Relaxed structures: Pm-3m SrMnO3(111) on Fdd2 PtF4(100)

2 cells of SrMnO3(111) on 2 of PtF4(100), with [01-1] along [011]; the film is strained by +3.4% and +3.3% in the plane and −1.2% along its normal. The learned potential PET-MAD placed the film on the substrate, for up to three pairs of terminations. DFT then relaxed up to 6 Å on each side of the interface, with the rest of the substrate held and the rest of the film rigid, and the same atoms of each slab alone.

The strained slab of Pm-3m SrMnO3(111) alone (22 Mn, 66 O and 22 Sr atoms), relaxed in r2SCAN+rVV10:
110
Lattice="-2.7668 4.7977 0 -8.3004 -4.7977 0 0 0 38.4" pbc="T T F"
O -5.723 1.186 7.092
Sr -4.621 -1.117 7.423
O -6.65 -2.304 7.561
O -0.774 1.08 7.787
Mn -7.83 -2.951 8.518
Mn -5.747 1.404 8.753
O -4.104 0.688 9.142
O -5.642 3.11 9.211
Sr -2.861 3.126 9.43
O -8.614 -1.768 9.538
O -9.973 0.595 9.57
O -7.107 0.674 9.574
Mn -3.066 -0.183 10.52
Mn -8.458 -0.089 10.577
O -2.933 1.488 11.447
O -4.321 3.884 11.444
O -9.936 -0.957 11.618
O -4.462 -0.978 11.64
Sr -8.473 -3.306 11.698
O -7.22 -0.929 11.679
O -8.553 1.386 11.687
Sr -5.832 1.427 11.779
Mn -5.781 -1.741 12.626
Mn -2.984 3.066 12.652
O -7.19 -2.562 13.759
Sr -8.574 -0.163 13.759
O -5.807 -0.163 13.759
Sr -3.04 -0.163 13.759
O -7.19 2.236 13.759
O -4.423 2.236 13.759
O -1.657 2.236 13.759
O -3.04 4.635 13.759
Mn -8.574 -3.361 14.84
Mn -5.807 1.436 14.84
O -8.574 -1.762 15.92
Sr -5.807 -1.762 15.92
O -9.957 0.637 15.92
O -7.19 0.637 15.92
O -4.423 0.637 15.92
O -1.657 0.637 15.92
O -5.807 3.036 15.92
Sr -3.04 3.036 15.92
Mn -8.574 -0.163 17.001
Mn -3.04 -0.163 17.001
Sr -8.574 -3.361 18.081
O -9.957 -0.962 18.081
O -7.19 -0.963 18.081
O -4.423 -0.962 18.081
O -8.574 1.436 18.081
Sr -5.807 1.436 18.081
O -3.04 1.436 18.081
O -4.423 3.835 18.081
Mn -5.807 -1.762 19.162
Mn -3.04 3.036 19.162
O -7.19 -2.562 20.243
Sr -8.574 -0.163 20.243
O -5.807 -0.163 20.243
Sr -3.04 -0.163 20.243
O -7.19 2.236 20.243
O -4.423 2.236 20.243
O -1.657 2.236 20.243
O -3.04 4.635 20.243
Mn -8.574 -3.361 21.323
Mn -5.807 1.436 21.323
O -8.574 -1.762 22.404
Sr -5.807 -1.762 22.404
O -9.957 0.637 22.404
O -7.19 0.637 22.404
O -4.423 0.637 22.404
O -1.657 0.637 22.404
O -5.807 3.036 22.404
Sr -3.04 3.036 22.404
Mn -8.574 -0.163 23.484
Mn -3.04 -0.163 23.484
Sr -8.574 -3.361 24.565
O -9.957 -0.962 24.565
O -7.19 -0.963 24.565
O -4.423 -0.962 24.565
O -8.574 1.436 24.565
Sr -5.807 1.436 24.565
O -3.04 1.436 24.565
O -4.423 3.835 24.565
Mn -5.807 -1.762 25.645
Mn -3.04 3.036 25.645
O -1.641 2.189 26.64
Sr -8.573 -0.182 26.671
O -4.429 2.253 26.698
O -7.165 -2.726 26.801
O -5.831 -0.353 26.785
Sr -3.043 -0.099 26.846
O -7.183 2.048 26.82
O -2.933 4.555 26.772
Mn -8.624 -3.34 27.731
Mn -5.771 1.55 27.874
O -8.596 -1.674 28.782
O -4.548 0.759 28.843
O -3.076 -1.63 28.868
O -1.432 0.719 28.856
Sr -5.695 -1.728 28.977
Sr -3.103 2.897 29.013
O -7.089 0.649 29.304
O -7.08 -4.03 29.476
Mn -8.496 -0.265 29.904
Mn -3.02 -0.563 30.474
O -2.981 1.124 30.986
Sr -8.867 -3.476 31.109
O -4.524 -1.204 31.118
O -4.298 3.576 31.101
Sr -5.41 1.24 31.212
O -8.373 -0.974 31.449

The strained slab of Pm-3m SrMnO3(111) alone (22 Mn, 66 O and 22 Sr atoms), relaxed in r2SCAN+rVV10:
110
Lattice="-2.7668 4.7977 0 -8.3004 -4.7977 0 0 0 38.4" pbc="T T F"
O -5.386 2.427 6.961
Sr -5.208 -1.146 7.347
Sr -10.094 -0.652 7.36
O -9.061 -3.24 7.451
O -6.32 -3.229 7.47
O -7.626 -0.91 7.454
Mn -7.719 -2.477 8.327
Mn -5.009 2.33 8.553
O -4.85 0.706 9.123
O -3.604 3.16 9.076
O -3.564 -1.766 9.403
Sr -7.797 0.654 9.523
O -7.706 -4.112 9.589
O -9.153 -1.615 9.576
O -6.244 -1.62 9.591
Sr -2.009 0.854 9.564
Mn -4.985 -0.895 10.671
Mn -10.389 -0.792 10.661
O -6.238 0.029 11.599
O -3.526 -0.018 11.604
Sr -7.716 -2.451 11.714
O -4.913 -2.385 11.688
O -9.113 -0.074 11.697
O -0.834 -0.076 11.66
O -2.237 2.333 11.653
Sr -4.918 2.38 11.822
Mn -7.707 0.765 12.78
Mn -2.174 0.765 12.78
O -9.091 -3.233 13.861
O -6.324 -3.233 13.861
Sr -10.474 -0.834 13.861
O -7.707 -0.834 13.861
Sr -4.94 -0.834 13.861
O -2.173 -0.834 13.861
O -6.324 1.565 13.861
O -3.557 1.565 13.861
Mn -7.707 -2.433 14.941
Mn -4.94 2.364 14.941
O -7.707 -4.033 16.022
O -9.091 -1.634 16.022
O -6.324 -1.634 16.022
O -3.557 -1.634 16.022
Sr -7.707 0.765 16.022
O -4.94 0.765 16.022
Sr -2.174 0.765 16.022
O -3.557 3.164 16.022
Mn -10.474 -0.834 17.102
Mn -4.94 -0.834 17.102
Sr -7.707 -2.433 18.183
O -4.94 -2.433 18.183
O -9.091 -0.035 18.183
O -6.324 -0.035 18.183
O -3.557 -0.035 18.183
O -0.79 -0.035 18.183
Sr -4.94 2.364 18.183
O -2.174 2.364 18.183
Mn -7.707 0.765 19.263
Mn -2.174 0.765 19.263
O -9.091 -3.233 20.344
O -6.324 -3.233 20.344
Sr -10.474 -0.834 20.344
O -7.707 -0.834 20.344
Sr -4.94 -0.834 20.344
O -2.173 -0.834 20.344
O -6.324 1.565 20.344
O -3.557 1.565 20.344
Mn -7.707 -2.433 21.424
Mn -4.94 2.364 21.424
O -7.707 -4.033 22.505
O -9.091 -1.634 22.505
O -6.324 -1.634 22.505
O -3.557 -1.634 22.505
Sr -7.707 0.765 22.505
O -4.94 0.765 22.505
Sr -2.174 0.765 22.505
O -3.557 3.164 22.505
Mn -10.474 -0.834 23.586
Mn -4.94 -0.834 23.586
Sr -7.707 -2.433 24.666
O -4.94 -2.433 24.666
O -9.091 -0.035 24.666
O -6.324 -0.035 24.666
O -3.557 -0.035 24.666
O -0.79 -0.035 24.666
Sr -4.94 2.364 24.666
O -2.174 2.364 24.666
Mn -7.608 0.684 25.723
Mn -2.261 0.747 25.841
Sr -10.53 -0.776 26.664
O -3.725 1.529 26.7
O -2.099 -0.886 26.76
O -6.553 1.561 26.849
O -9.228 -3.149 26.854
Sr -4.93 -0.902 26.888
O -7.813 -0.775 26.895
O -6.527 -3.068 27.329
Mn -8.044 -2.448 28.001
Mn -4.696 2.437 28.014
O -3.159 2.992 28.808
O -3.331 -1.65 28.925
O -4.961 0.813 28.873
Sr -7.517 1.006 29.104
O -8.854 -1.328 29.233
O -8.071 -3.855 29.382
Mn -10.491 -0.748 29.799
O -5.716 -1.483 30.003
Mn -4.288 -0.491 29.968
O -3.286 0.165 31.178
Sr -1.388 1.374 31.322
O -2.306 3.818 31.469
